Relaxed crystal structures

Fe2AlSn (P4/mmm), relaxed in r2SCAN:
{"group": "P4/mmm", "cell": {"a": 3.228, "c": 5.705}, "sites": [["Fe", "2g", 0, 0, 0.2147], ["Al", "1c", 0.5, 0.5, 0], ["Sn", "1d", 0.5, 0.5, 0.5]]}

Fe2AlSn (Fm-3m), relaxed in r2SCAN:
{"group": "Fm-3m", "cell": {"a": 6.087}, "sites": [["Fe", "8c", 0.25, 0.25, 0.25], ["Al", "4a", 0, 0, 0], ["Sn", "4b", 0.5, 0.5, 0.5]]}

Fe2AlSn (P6mm), relaxed in r2SCAN:
{"group": "P6mm", "cell": {"a": 5.117, "c": 8.709}, "sites": [["Fe", "3c", 0.5, 0, 0.2356], ["Fe", "3c", 0.5, 0, 0.7569], ["Al", "2b", "1/3", "2/3", -0.001], ["Sn", "2b", "1/3", "2/3", 0.4941], ["Al", "1a", 0, 0, 0.2209], ["Sn", "1a", 0, 0, 0.7763]]}

Fe2AlSn (P6/mmm), relaxed in r2SCAN:
{"group": "P6/mmm", "cell": {"a": 5.09, "c": 17.68}, "sites": [["Fe", "6i", 0.5, 0, 0.1178], ["Fe", "6i", 0.5, 0, 0.3726], ["Al", "2c", "1/3", "2/3", 0], ["Al", "2e", 0, 0, 0.1077], ["Al", "2e", 0, 0, 0.3723], ["Sn", "4h", "1/3", "2/3", 0.2453], ["Sn", "2d", "1/3", "2/3", 0.5]]}

Fe2AlSn (P4/nmm), relaxed in r2SCAN:
{"group": "P4/nmm", "origin": 2, "cell": {"a": 4.322, "c": 62.56}, "sites": [["Fe", "4f", 0.75, 0.25, 0.0219], ["Fe", "4f", 0.75, 0.25, 0.0642], ["Fe", "4f", 0.75, 0.25, 0.1079], ["Fe", "4f", 0.75, 0.25, 0.1503], ["Fe", "4f", 0.75, 0.25, 0.1936], ["Fe", "4f", 0.75, 0.25, 0.2363], ["Fe", "4f", 0.75, 0.25, 0.2781], ["Fe", "2c", 0.25, 0.25, 0.043], ["Fe", "2c", 0.25, 0.25, 0.871], ["Fe", "2c", 0.25, 0.25, 0.2148], ["Fe", "2c", 0.25, 0.25, 0.7424], ["Al", "2c", 0.25, 0.25, 0.0008], ["Al", "2c", 0.25, 0.25, 0.9569], ["Al", "2c", 0.25, 0.25, 0.0852], ["Al", "2c", 0.25, 0.25, 0.9131], ["Al", "2c", 0.25, 0.25, 0.129], ["Al", "2c", 0.25, 0.25, 0.1728], ["Al", "2c", 0.25, 0.25, 0.8288], ["Al", "2c", 0.25, 0.25, 0.7846], ["Al", "2c", 0.25, 0.25, 0.2571], ["Sn", "2c", 0.25, 0.25, 0.6955], ["Sn", "2c", 0.25, 0.25, 0.306], ["Sn", "2c", 0.25, 0.25, 0.3534], ["Sn", "2c", 0.25, 0.25, 0.6474], ["Sn", "2c", 0.25, 0.25, 0.5977], ["Sn", "2c", 0.25, 0.25, 0.4029], ["Sn", "2c", 0.25, 0.25, 0.4517], ["Sn", "2c", 0.25, 0.25, 0.5489], ["Sn", "2c", 0.25, 0.25, 0.5001]]}

Fe2AlSn (P-3m1), relaxed in r2SCAN:
{"group": "P-3m1", "cell": {"a": 4.124, "c": 87.734}, "sites": [["Al", "2c", 0, 0, 0.0145], ["Al", "2c", 0, 0, 0.0436], ["Al", "2c", 0, 0, 0.0726], ["Al", "2c", 0, 0, 0.1017], ["Al", "2c", 0, 0, 0.1307], ["Al", "2c", 0, 0, 0.1598], ["Al", "2c", 0, 0, 0.1888], ["Al", "2c", 0, 0, 0.2179], ["Al", "2c", 0, 0, 0.247], ["Al", "2c", 0, 0, 0.2763], ["Fe", "2d", "1/3", "2/3", 0.0255], ["Fe", "2d", "1/3", "2/3", 0.0545], ["Fe", "2d", "1/3", "2/3", 0.0836], ["Fe", "2d", "1/3", "2/3", 0.1126], ["Fe", "2d", "1/3", "2/3", 0.1417], ["Fe", "2d", "1/3", "2/3", 0.1707], ["Fe", "2d", "1/3", "2/3", 0.1998], ["Fe", "2d", "1/3", "2/3", 0.2286], ["Fe", "2d", "1/3", "2/3", 0.2581], ["Fe", "2d", "1/3", "2/3", 0.2859], ["Fe", "2d", "1/3", "2/3", 0.9964], ["Fe", "2d", "1/3", "2/3", 0.9674], ["Fe", "2d", "1/3", "2/3", 0.9383], ["Fe", "2d", "1/3", "2/3", 0.9093], ["Fe", "2d", "1/3", "2/3", 0.8802], ["Fe", "2d", "1/3", "2/3", 0.8512], ["Fe", "2d", "1/3", "2/3", 0.8221], ["Fe", "2d", "1/3", "2/3", 0.7931], ["Fe", "2d", "1/3", "2/3", 0.7639], ["Fe", "2d", "1/3", "2/3", 0.7354], ["Sn", "2d", "1/3", "2/3", 0.7032], ["Sn", "2d", "1/3", "2/3", 0.3178], ["Sn", "2c", 0, 0, 0.3389], ["Sn", "2d", "1/3", "2/3", 0.6401], ["Sn", "2d", "1/3", "2/3", 0.3813], ["Sn", "2c", 0, 0, 0.403], ["Sn", "2d", "1/3", "2/3", 0.5757], ["Sn", "2d", "1/3", "2/3", 0.446], ["Sn", "2c", 0, 0, 0.4677], ["Sn", "2d", "1/3", "2/3", 0.5108]]}

Fe2AlSn (Pmn21), relaxed in r2SCAN:
{"group": "Pmn2_1", "cell": {"a": 3.25, "b": 4.196, "c": 8.606}, "sites": [["Fe", "2a", 0, 0.224, 0], ["Fe", "2a", 0, 0.7322, 0.2849], ["Al", "2a", 0, 0.7739, 0.752], ["Sn", "2a", 0, 0.2746, 0.5292]]}

Fe2AlSn (P4/nmm), relaxed in r2SCAN:
{"group": "P4/nmm", "origin": 2, "cell": {"a": 4.278, "c": 42.91}, "sites": [["Fe", "2c", 0.25, 0.25, 0.0331], ["Fe", "2c", 0.25, 0.25, 0.1566], ["Fe", "2c", 0.25, 0.25, 0.2229], ["Fe", "2c", 0.25, 0.25, 0.7775], ["Fe", "2c", 0.25, 0.25, 0.8434], ["Fe", "2c", 0.25, 0.25, 0.9669], ["Fe", "4f", 0.75, 0.25, 0.0618], ["Fe", "4f", 0.75, 0.25, 0.128], ["Fe", "4f", 0.75, 0.25, 0.2516], ["Al", "2a", 0.75, 0.25, 0], ["Al", "2c", 0.25, 0.25, 0.0949], ["Al", "2c", 0.25, 0.25, 0.2854], ["Al", "2c", 0.25, 0.25, 0.9051], ["Al", "4f", 0.75, 0.25, 0.1898], ["Sn", "2c", 0.25, 0.25, 0.3521], ["Sn", "2c", 0.25, 0.25, 0.4241], ["Sn", "2c", 0.25, 0.25, 0.4987], ["Sn", "2c", 0.25, 0.25, 0.569], ["Sn", "2c", 0.25, 0.25, 0.6404], ["Sn", "2c", 0.25, 0.25, 0.71]]}
